Relaxed structures from a DFT study of O on C's site next to a vacancy of Si in SiC (P63mc)

They can include metastable forms and reference structures, such as a clean host or a free molecule. Learned potentials proposed many of the starting structures, and made any amorphous part.

A periodic cell (C199OSi199, charge -1, net moment 1 μB), relaxed in HSE06:
399
Lattice="15.3642 0 0 -7.6821 13.3058 0 0 0 20.1129" pbc="T T T"
Si -0.001 0.001 -0.002
Si 9.218 0 -0.001
Si 12.291 -0.001 -0.001
Si 7.682 2.661 -0.002
Si 6.145 5.323 -0.002
Si -4.609 7.983 -0.002
Si -1.538 7.982 -0.002
Si 1.535 7.984 -0.001
Si 4.608 7.984 -0.001
Si 7.681 7.984 0
Si -6.146 10.645 -0.002
Si 0 10.644 -0.002
Si 3.072 10.644 -0.002
Si 6.145 10.645 -0.002
C 0 0 1.887
C 3.072 0 1.885
C 6.145 0 1.885
C 9.218 0 1.887
C -1.537 2.66 1.886
C 1.535 2.66 1.885
C 4.609 2.661 1.885
C 7.682 2.66 1.886
C 10.755 2.66 1.886
C -0.002 5.321 1.885
C 3.073 5.322 1.884
C 6.145 5.322 1.885
C 9.219 5.321 1.886
C 12.291 5.32 1.885
C -4.608 7.982 1.887
C -1.538 7.982 1.886
C 1.536 7.983 1.885
C 4.609 7.983 1.886
C 7.682 7.983 1.886
C -6.146 10.645 1.885
C -3.073 10.646 1.883
C 0 10.645 1.884
C 3.072 10.643 1.886
C 6.146 10.644 1.886
C 4.609 13.304 1.887
Si -0.001 1.774 2.515
Si 3.072 1.774 2.514
Si 6.145 1.774 2.514
Si 9.219 1.774 2.515
Si 12.291 1.773 2.513
Si -1.538 4.435 2.516
Si 1.536 4.435 2.513
Si 4.609 4.436 2.514
Si 7.682 4.435 2.513
Si 10.756 4.435 2.515
Si -3.073 7.091 2.52
Si -0.001 7.096 2.516
Si 3.071 7.096 2.516
Si 6.146 7.096 2.515
Si 9.219 7.096 2.515
Si -4.608 9.757 2.513
Si -1.537 9.757 2.513
Si 1.535 9.756 2.516
Si 4.609 9.756 2.515
Si 7.683 9.756 2.515
Si -6.145 12.418 2.514
Si -3.073 12.418 2.514
Si -0.001 12.417 2.515
Si 3.072 12.417 2.514
Si 6.146 12.417 2.514
C -0.001 1.773 4.411
C 3.073 1.774 4.406
C 6.146 1.774 4.407
C 9.22 1.773 4.411
C 12.291 1.77 4.408
C -1.538 4.431 4.409
C 1.538 4.434 4.4
C 4.609 4.436 4.406
C 7.681 4.434 4.402
C 10.756 4.431 4.408
C -3.073 7.085 4.414
C -0.002 7.095 4.404
C 3.072 7.096 4.407
C 6.146 7.096 4.407
C 9.22 7.095 4.404
C -4.608 9.758 4.402
C -1.538 9.758 4.4
C 1.535 9.755 4.407
C 4.609 9.756 4.407
C 7.684 9.756 4.407
C -6.145 12.418 4.406
C -3.073 12.42 4.405
C -0.001 12.418 4.406
C 3.072 12.416 4.407
C 6.147 12.416 4.407
Si 3.074 0 5.028
Si 6.146 0 5.028
Si 1.538 2.664 5.028
Si 4.609 2.663 5.028
Si 7.682 2.663 5.028
Si 10.757 2.66 5.025
Si 13.826 2.661 5.026
Si 0.002 5.321 5.03
Si 3.071 5.322 5.03
Si 6.146 5.322 5.029
Si 9.217 5.321 5.025
Si 12.292 5.312 5.048
Si -4.606 7.984 5.028
Si -1.538 7.984 5.033
Si 1.532 7.98 5.034
Si 4.608 7.981 5.03
Si 7.685 7.981 5.031
Si -6.143 10.642 5.029
Si -3.071 10.644 5.03
Si -0.003 10.641 5.031
Si 3.071 10.64 5.029
Si 6.147 10.64 5.029
Si -7.681 13.303 5.027
Si 1.535 13.302 5.027
Si 4.609 13.3 5.026
C 3.073 0.002 6.913
C 6.147 0.002 6.913
C 1.534 2.661 6.914
C 4.61 2.663 6.914
C 7.687 2.662 6.915
C 10.761 2.654 6.929
C 13.823 2.654 6.928
C 0 5.314 6.897
C 3.072 5.323 6.913
C 6.148 5.322 6.913
C 9.22 5.318 6.901
C -4.603 7.986 6.901
C -1.545 7.988 6.898
C 1.531 7.979 6.917
C 4.609 7.981 6.915
C 7.687 7.981 6.916
C -6.143 10.643 6.913
C -3.072 10.649 6.912
C -0.001 10.643 6.913
C 3.072 10.64 6.914
C 6.148 10.64 6.914
C -7.68 13.302 6.912
C 1.536 13.302 6.913
C 4.61 13.298 6.914
C 12.296 5.297 6.96
Si 1.538 0.888 7.543
Si 4.61 0.889 7.543
Si 7.683 0.887 7.543
Si 10.754 0.871 7.541
Si 13.83 0.872 7.541
Si 12.294 3.528 7.512
Si 0 3.561 7.535
Si 3.072 3.552 7.543
Si 6.148 3.551 7.543
Si 9.221 3.557 7.535
Si 4.609 6.206 7.545
Si 7.69 6.206 7.548
Si 10.758 6.215 7.549
Si -3.068 8.868 7.546
Si 3.067 8.863 7.547
Si 6.149 8.864 7.546
Si 9.228 8.866 7.55
Si -4.606 11.532 7.545
Si -1.536 11.531 7.545
Si 1.533 11.525 7.544
Si 4.609 11.521 7.543
Si 7.686 11.526 7.543
Si -1.518 6.223 7.599
Si 1.525 6.204 7.557
Si -0.012 8.862 7.558
O 12.288 3.24 9.31
C 1.533 0.892 9.434
C 4.611 0.892 9.434
C 7.688 0.891 9.434
C 10.76 0.878 9.433
C 13.825 0.879 9.432
C 3.067 3.549 9.434
C 6.157 3.548 9.434
C -0.042 3.556 9.423
C 9.266 3.552 9.427
C 1.556 6.197 9.442
C 4.617 6.206 9.435
C 7.681 6.201 9.439
C -1.416 6.295 9.371
C 10.597 6.315 9.371
C -3.067 8.886 9.432
C 0.006 8.902 9.442
C 3.073 8.867 9.436
C 6.15 8.866 9.436
C 9.219 8.888 9.439
C -4.608 11.541 9.435
C -1.533 11.543 9.435
C 1.544 11.54 9.434
C 4.611 11.524 9.434
C 7.68 11.535 9.434
Si -0.053 5.363 10.047
Si -1.537 7.947 10.043
Si 3.073 0.005 10.056
Si 6.146 0.004 10.056
Si -1.517 2.632 10.051
Si 10.744 2.625 10.057
Si 1.52 2.669 10.053
Si 4.609 2.664 10.056
Si 7.697 2.662 10.058
Si 3.075 5.326 10.059
Si 6.149 5.324 10.06
Si 9.239 5.328 10.081
Si -4.586 7.995 10.07
Si 1.523 7.978 10.052
Si 4.61 7.98 10.056
Si 7.694 7.981 10.057
Si -3.068 10.646 10.055
Si 3.071 10.637 10.056
Si 6.149 10.638 10.057
Si -6.143 10.651 10.058
Si 0.004 10.65 10.058
Si -7.677 13.301 10.058
Si 1.534 13.3 10.059
Si 4.611 13.288 10.062
C -0.003 0.004 11.94
C 3.071 0.006 11.941
C 6.147 0.006 11.942
C 9.22 0.003 11.942
C 1.528 2.668 11.936
C 4.609 2.665 11.941
C 7.688 2.666 11.94
C 10.777 2.671 11.913
C 13.799 2.674 11.907
C -0.007 5.325 11.939
C 3.073 5.322 11.945
C 6.145 5.322 11.946
C -4.608 7.993 11.949
C -1.54 7.988 11.94
C 1.533 7.983 11.942
C 4.609 7.983 11.943
C 7.684 7.984 11.944
C 3.072 10.643 11.942
C 6.147 10.644 11.942
C -6.146 10.652 11.944
C -3.073 10.652 11.943
C 0 10.652 11.945
C 4.609 13.302 11.943
C 9.216 5.321 11.953
C 12.273 5.325 12.06
Si -1.589 4.479 12.54
Si -3.072 7.054 12.547
Si -0.012 1.786 12.556
Si 3.067 1.78 12.567
Si 6.147 1.778 12.569
Si 9.228 1.781 12.56
Si 12.291 1.776 12.568
Si 1.519 4.449 12.563
Si 4.606 4.44 12.572
Si 7.688 4.443 12.575
Si 10.795 4.47 12.559
Si -0.016 7.095 12.562
Si 3.067 7.097 12.568
Si 6.148 7.097 12.57
Si 9.23 7.097 12.57
Si -1.539 9.747 12.565
Si -4.606 9.755 12.571
Si 1.531 9.754 12.568
Si 4.608 9.755 12.57
Si 7.686 9.756 12.57
Si -6.146 12.423 12.571
Si -3.073 12.42 12.569
Si -0.001 12.42 12.572
Si 3.072 12.415 12.571
Si 6.146 12.417 12.571
C -0.007 1.777 14.45
C 3.07 1.778 14.46
C 6.146 1.777 14.461
C 9.221 1.775 14.454
C 12.289 1.777 14.459
C -1.521 4.425 14.464
C 1.537 4.438 14.46
C 4.608 4.437 14.465
C 7.676 4.436 14.466
C 10.729 4.42 14.476
C -3.074 7.12 14.472
C -0.004 7.098 14.463
C 3.071 7.098 14.463
C 6.145 7.098 14.464
C 9.22 7.097 14.466
C -4.611 9.765 14.465
C -1.536 9.764 14.463
C 1.535 9.759 14.463
C 4.609 9.758 14.463
C 7.682 9.759 14.463
C -6.148 12.423 14.463
C -3.074 12.424 14.463
C 0 12.423 14.464
C 3.073 12.419 14.462
C 6.144 12.419 14.462
Si 12.288 5.324 15.039
Si -0.003 0.005 15.078
Si 3.072 0.004 15.081
Si 6.145 0.003 15.082
Si 9.218 0.003 15.079
Si 12.29 0.004 15.081
Si -1.536 2.673 15.081
Si 1.531 2.667 15.075
Si 4.608 2.664 15.081
Si 7.684 2.665 15.079
Si 10.75 2.669 15.086
Si -0.006 5.32 15.079
Si 3.069 5.324 15.08
Si 6.144 5.324 15.083
Si 9.219 5.318 15.086
Si -4.602 7.986 15.083
Si -1.544 7.986 15.081
Si 1.529 7.981 15.08
Si 4.608 7.983 15.082
Si 7.686 7.982 15.082
Si -6.145 10.647 15.082
Si -3.072 10.646 15.081
Si -0.003 10.645 15.081
Si 3.071 10.644 15.082
Si 6.146 10.644 15.082
C -0.002 0.003 16.967
C 3.072 0.002 16.969
C 6.145 0.002 16.97
C 9.219 0.002 16.969
C 12.29 0 16.969
C 1.533 2.662 16.966
C 4.608 2.662 16.969
C 7.683 2.661 16.968
C 10.755 2.657 16.975
C 13.826 2.659 16.971
C -3.075 5.323 16.956
C 0 5.325 16.972
C 3.071 5.324 16.97
C 6.144 5.324 16.972
C 9.214 5.325 16.976
C -1.535 7.987 16.974
C 1.536 7.985 16.971
C 4.608 7.985 16.97
C 7.681 7.985 16.972
C 10.751 7.987 16.975
C -6.148 10.647 16.971
C -3.074 10.647 16.971
C 0 10.646 16.971
C 3.072 10.645 16.97
C 6.145 10.646 16.97
Si 1.534 0.889 17.595
Si 4.608 0.888 17.597
Si 7.682 0.888 17.597
Si 10.755 0.888 17.599
Si 13.826 0.889 17.598
Si 3.07 3.55 17.595
Si 6.146 3.549 17.596
Si -0.004 3.551 17.595
Si 9.22 3.55 17.597
Si 12.29 3.554 17.591
Si -1.542 6.209 17.59
Si 1.533 6.211 17.597
Si 4.607 6.21 17.597
Si 7.682 6.211 17.6
Si 10.758 6.209 17.592
Si -3.073 8.87 17.597
Si -0.002 8.87 17.598
Si 3.071 8.87 17.597
Si 6.145 8.871 17.598
Si 9.218 8.871 17.599
Si -4.61 11.533 17.596
Si -1.537 11.532 17.597
Si 1.535 11.533 17.596
Si 4.608 11.532 17.597
Si 7.681 11.534 17.596
C 1.535 0.887 19.489
C 4.609 0.888 19.49
C 7.682 0.887 19.49
C 10.755 0.886 19.493
C 13.827 0.886 19.492
C -0.001 3.548 19.49
C 3.071 3.548 19.489
C 6.146 3.548 19.49
C 9.218 3.548 19.492
C 12.291 3.549 19.489
C -1.538 6.209 19.489
C 1.536 6.21 19.492
C 4.608 6.21 19.491
C 7.681 6.21 19.493
C 10.755 6.209 19.49
C -3.074 8.872 19.491
C 0 8.871 19.493
C 3.072 8.871 19.491
C 6.145 8.871 19.491
C 9.217 8.871 19.493
C -4.61 11.533 19.49
C -1.537 11.533 19.49
C 1.536 11.532 19.49
C 4.609 11.532 19.491
C 7.681 11.533 19.49
Si 3.072 0 20.11
Si 6.145 0 20.111
Si -1.538 2.662 20.11
Si 1.534 2.661 20.11
Si 4.608 2.662 20.11
Si 10.756 2.662 20.11
Si -3.073 5.323 20.11
Si -0.003 5.323 20.11
Si 3.071 5.323 20.111
Si 9.22 5.323 20.11
Si -3.073 10.645 20.11

A periodic cell (C199OSi199, charge +1, net moment 1 μB), relaxed in DD-r2SCAN (15.1% exact exchange):
399
Lattice="15.3472 0 0 -7.6736 13.2911 0 0 0 20.0951" pbc="T T T"
Si -0.001 0 0.001
Si 3.07 0 -0.001
Si 6.138 0 -0.001
Si 9.208 0 -0.001
Si 12.277 0 -0.001
Si -1.536 2.658 0
Si 1.534 2.658 0
Si 4.603 2.659 -0.002
Si 7.672 2.659 -0.001
Si 10.742 2.658 -0.001
Si -3.071 5.317 -0.001
Si -0.001 5.317 -0.002
Si 3.069 5.317 -0.001
Si 6.138 5.317 -0.002
Si 9.208 5.317 -0.001
Si -4.604 7.975 -0.002
Si 4.604 7.975 -0.001
Si 7.674 7.974 -0.001
Si -6.138 10.633 -0.001
Si -3.07 10.633 -0.002
Si 3.069 10.634 -0.001
Si 6.139 10.634 0
C 3.068 0 1.884
C 6.138 0 1.885
C 9.207 0.001 1.886
C 12.275 0.001 1.886
C 15.344 0 1.887
C 1.533 2.659 1.884
C 4.602 2.659 1.883
C 7.671 2.659 1.884
C 10.741 2.658 1.886
C 13.81 2.658 1.886
C -0.002 5.317 1.883
C 3.068 5.317 1.883
C 6.137 5.317 1.883
C 9.207 5.317 1.885
C 12.276 5.316 1.885
C -4.605 7.975 1.883
C -1.536 7.975 1.883
C 1.533 7.975 1.882
C 4.603 7.975 1.883
C 7.673 7.975 1.883
C -6.139 10.633 1.883
C -3.07 10.633 1.883
C -0.002 10.634 1.884
C 3.068 10.635 1.885
C 6.137 10.635 1.887
Si -0.001 1.772 2.511
Si 3.067 1.772 2.511
Si 6.136 1.773 2.509
Si 9.205 1.774 2.509
Si 12.275 1.772 2.512
Si -1.536 4.431 2.51
Si 1.533 4.431 2.511
Si 4.602 4.431 2.51
Si 7.671 4.432 2.509
Si 10.741 4.431 2.511
Si -3.07 7.089 2.51
Si -0.001 7.089 2.51
Si 3.068 7.089 2.51
Si 6.137 7.09 2.51
Si 9.207 7.09 2.51
Si -4.605 9.747 2.51
Si -1.536 9.747 2.51
Si 1.532 9.746 2.508
Si 4.603 9.747 2.51
Si 7.674 9.747 2.509
Si -6.14 12.404 2.51
Si -3.072 12.405 2.51
Si -0.002 12.406 2.51
Si 3.068 12.406 2.512
Si 6.134 12.407 2.515
C -0.003 1.772 4.402
C 3.066 1.772 4.402
C 6.134 1.773 4.402
C 9.203 1.774 4.405
C 12.272 1.772 4.411
C -1.537 4.431 4.401
C 1.532 4.43 4.402
C 4.601 4.431 4.402
C 7.67 4.432 4.401
C 10.74 4.429 4.408
C -3.071 7.088 4.403
C -0.002 7.088 4.401
C 3.068 7.089 4.402
C 6.137 7.09 4.402
C 9.207 7.09 4.401
C -4.605 9.746 4.402
C -1.536 9.747 4.402
C 1.531 9.746 4.398
C 4.602 9.748 4.4
C 7.674 9.748 4.399
C -6.142 12.404 4.4
C -3.072 12.405 4.401
C -0.002 12.407 4.407
C 3.065 12.408 4.41
C 6.128 12.41 4.416
Si 0 0 5.02
Si 3.066 0 5.021
Si 6.132 0.002 5.019
Si 9.203 0.003 5.016
Si 12.267 0.005 5.034
Si -1.535 2.661 5.018
Si 1.532 2.658 5.022
Si 4.599 2.66 5.02
Si 7.665 2.662 5.017
Si 10.737 2.659 5.017
Si -3.07 5.317 5.02
Si -0.001 5.317 5.02
Si 3.066 5.317 5.021
Si 6.134 5.319 5.02
Si 9.203 5.32 5.019
Si -4.605 7.975 5.021
Si -1.535 7.974 5.021
Si 1.533 7.974 5.019
Si 4.602 7.976 5.021
Si 7.672 7.976 5.02
Si -6.139 10.632 5.021
Si -3.071 10.632 5.021
Si -0.002 10.631 5.019
Si 3.065 10.629 5.014
Si 6.14 10.631 5.018
C 3.065 -0.001 6.906
C 6.132 0.001 6.905
C 9.201 0.008 6.924
C 1.529 2.657 6.909
C 4.598 2.66 6.906
C 7.664 2.663 6.906
C 10.732 2.657 6.925
C 13.807 2.658 6.901
C -0.003 5.315 6.906
C 3.066 5.317 6.907
C 6.134 5.32 6.906
C 9.204 5.32 6.905
C 12.274 5.313 6.909
C -4.604 7.973 6.907
C -1.536 7.974 6.907
C 1.532 7.975 6.905
C 4.602 7.978 6.908
C 7.673 7.977 6.905
C -6.138 10.631 6.907
C -3.07 10.632 6.906
C 0 10.636 6.907
C 3.063 10.633 6.895
C 6.143 10.634 6.896
C 7.67 13.286 6.901
C 12.25 0.012 6.974
Si 1.531 0.884 7.536
Si 4.595 0.888 7.533
Si 7.651 0.895 7.528
Si 10.71 0.903 7.503
Si 13.819 0.887 7.536
Si -0.004 3.544 7.535
Si 3.063 3.546 7.535
Si 12.281 3.543 7.525
Si 6.126 3.551 7.533
Si 9.189 3.557 7.529
Si -1.535 6.201 7.533
Si 1.531 6.203 7.533
Si 4.599 6.206 7.535
Si 7.667 6.207 7.533
Si 10.74 6.204 7.533
Si -3.07 8.86 7.534
Si 0 8.86 7.532
Si 3.066 8.861 7.533
Si 6.139 8.863 7.535
Si 9.208 8.86 7.534
Si -4.605 11.518 7.534
Si -1.538 11.519 7.532
Si 1.537 11.515 7.523
Si 4.605 11.501 7.528
Si 7.675 11.517 7.533
O 10.488 1.032 9.318
C 1.544 0.882 9.428
C 4.602 0.89 9.424
C 7.66 0.898 9.421
C 13.974 0.963 9.381
C -0.006 3.548 9.427
C 3.062 3.546 9.426
C 6.128 3.55 9.424
C 9.191 3.549 9.422
C 12.254 3.504 9.418
C -1.541 6.194 9.424
C 1.53 6.203 9.424
C 4.599 6.206 9.425
C 7.67 6.2 9.423
C 10.741 6.197 9.424
C -3.067 8.859 9.425
C 0.003 8.869 9.424
C 3.061 8.86 9.425
C 6.149 8.85 9.426
C 9.214 8.855 9.425
C 4.618 11.32 9.362
C -4.598 11.517 9.426
C -1.532 11.523 9.424
C 7.688 11.51 9.426
C 1.558 11.559 9.415
Si 6.124 0 10.048
Si 9.151 0.007 10.038
Si 1.53 2.655 10.049
Si 4.595 2.661 10.048
Si 10.708 2.703 10.04
Si 3.066 5.318 10.048
Si 6.131 5.322 10.048
Si 9.201 5.328 10.048
Si 12.269 5.312 10.047
Si -4.601 7.973 10.047
Si -1.536 7.975 10.047
Si 1.531 7.973 10.05
Si 4.605 7.979 10.047
Si 7.68 7.97 10.049
Si -6.127 10.625 10.049
Si -3.067 10.63 10.047
Si 0 10.642 10.046
Si -4.599 13.287 10.05
Si 7.651 2.671 10.052
Si 13.805 2.661 10.071
Si -0.002 5.319 10.05
Si 3.065 10.635 10.064
Si 6.17 10.625 10.062
Si -7.653 13.265 10.068
C 6.142 0.003 11.928
C 9.23 0.019 11.892
C 10.739 2.632 11.895
C -1.532 2.664 11.939
C 1.534 2.657 11.932
C 4.602 2.66 11.93
C 7.67 2.661 11.93
C 0.001 5.318 11.932
C 3.068 5.318 11.931
C 6.137 5.318 11.93
C 9.207 5.314 11.928
C 12.278 5.31 11.927
C -4.601 7.971 11.93
C -1.532 7.974 11.929
C 1.535 7.975 11.931
C 4.605 7.978 11.93
C 7.678 7.971 11.932
C -6.131 10.629 11.933
C -3.064 10.632 11.93
C 0.007 10.637 11.925
C 3.069 10.632 11.934
C 6.151 10.627 11.937
C -7.658 13.285 11.941
C -4.597 13.29 11.933
C 12.296 0 12.132
Si 10.742 4.431 12.55
Si 0 12.407 12.548
Si 0.005 1.769 12.565
Si 3.069 1.771 12.562
Si 6.133 1.775 12.562
Si 9.201 1.778 12.56
Si 12.288 1.786 12.563
Si -1.53 4.435 12.566
Si 1.536 4.43 12.562
Si 4.602 4.432 12.561
Si 7.669 4.435 12.562
Si -3.068 7.088 12.56
Si 0.002 7.089 12.563
Si 3.071 7.089 12.561
Si 6.14 7.09 12.561
Si 9.212 7.088 12.563
Si -4.598 9.744 12.562
Si -1.532 9.746 12.559
Si 1.536 9.743 12.563
Si 4.611 9.747 12.563
Si 7.684 9.741 12.566
Si -6.126 12.4 12.568
Si -3.066 12.403 12.563
Si 3.068 12.395 12.555
Si 6.17 12.39 12.567
C 6.139 1.773 14.448
C 9.21 1.773 14.443
C 4.604 4.431 14.45
C 7.673 4.431 14.448
C 10.743 4.424 14.438
C -3.067 7.086 14.447
C 3.071 7.089 14.45
C 6.14 7.089 14.45
C 9.211 7.086 14.45
C -1.531 9.747 14.447
C 1.537 9.746 14.449
C -3.065 12.405 14.45
C 0.008 12.41 14.437
C 0.001 1.771 14.453
C 3.07 1.772 14.451
C 12.277 1.783 14.457
C -1.532 4.432 14.451
C 1.536 4.43 14.45
C 0.002 7.089 14.45
C -4.6 9.745 14.45
C 4.607 9.748 14.451
C 7.679 9.744 14.453
C -6.132 12.403 14.454
C 3.064 12.404 14.451
C 6.151 12.4 14.463
Si 0.008 -0.001 15.078
Si 3.074 0 15.074
Si 6.141 0.002 15.069
Si 9.209 0.001 15.073
Si 12.282 0 15.066
Si -1.531 2.662 15.076
Si 1.536 2.658 15.074
Si 4.603 2.659 15.072
Si 7.672 2.66 15.071
Si 10.743 2.659 15.075
Si -3.068 5.315 15.069
Si 0.003 5.318 15.074
Si 3.07 5.317 15.072
Si 6.138 5.318 15.072
Si 9.208 5.315 15.069
Si -4.602 7.973 15.072
Si -1.532 7.974 15.071
Si 1.536 7.974 15.073
Si 4.605 7.975 15.073
Si 7.676 7.973 15.074
Si -6.134 10.631 15.075
Si -3.066 10.632 15.072
Si 0.004 10.634 15.068
Si 3.071 10.631 15.073
Si 6.144 10.629 15.078
C 0.003 0 16.959
C 3.072 0 16.957
C 6.142 0 16.952
C 9.209 0.002 16.954
C 12.279 0 16.952
C -1.534 2.659 16.957
C 1.535 2.658 16.956
C 4.605 2.658 16.955
C 7.674 2.658 16.953
C 10.742 2.659 16.955
C 0.001 5.317 16.956
C 3.07 5.317 16.955
C 6.139 5.317 16.955
C 9.21 5.315 16.952
C 12.277 5.315 16.952
C -4.603 7.974 16.955
C -1.534 7.975 16.954
C 1.536 7.975 16.955
C 4.605 7.975 16.956
C 7.675 7.974 16.956
C -6.137 10.632 16.957
C -3.068 10.633 16.954
C 0.001 10.635 16.951
C 3.071 10.634 16.955
C 6.141 10.631 16.959
Si 1.537 0.886 17.587
Si 4.606 0.886 17.583
Si 7.674 0.887 17.584
Si 10.745 0.886 17.583
Si 13.814 0.885 17.584
Si 0.001 3.545 17.586
Si 3.07 3.545 17.584
Si 6.139 3.545 17.583
Si 9.208 3.545 17.584
Si 12.278 3.544 17.584
Si -1.535 6.202 17.583
Si 1.535 6.203 17.584
Si 4.604 6.203 17.584
Si 7.674 6.202 17.583
Si 10.743 6.202 17.583
Si -3.069 8.861 17.583
Si 0.001 8.862 17.582
Si 3.07 8.861 17.584
Si 6.14 8.86 17.586
Si 9.209 8.86 17.585
Si -4.602 11.519 17.585
Si -1.534 11.519 17.582
Si 1.536 11.52 17.583
Si 4.606 11.519 17.584
Si 7.675 11.518 17.586
C 1.535 0.886 19.476
C 4.605 0.886 19.473
C 7.673 0.887 19.474
C 10.743 0.886 19.474
C 13.812 0.886 19.475
C -0.001 3.544 19.475
C 3.069 3.545 19.474
C 6.139 3.544 19.473
C 9.208 3.544 19.474
C 12.277 3.544 19.474
C -1.536 6.202 19.473
C 1.534 6.203 19.473
C 4.604 6.203 19.473
C 7.674 6.202 19.473
C 10.742 6.202 19.473
C -3.07 8.861 19.473
C -0.001 8.862 19.472
C 3.069 8.862 19.474
C 6.139 8.861 19.476
C 9.208 8.86 19.474
C -4.604 11.519 19.474
C -1.535 11.52 19.472
C 1.534 11.52 19.473
C 4.604 11.52 19.474
C 7.674 11.519 19.476
Si -1.535 7.975 20.093
Si 1.534 7.975 20.093
Si -0.001 10.634 20.093
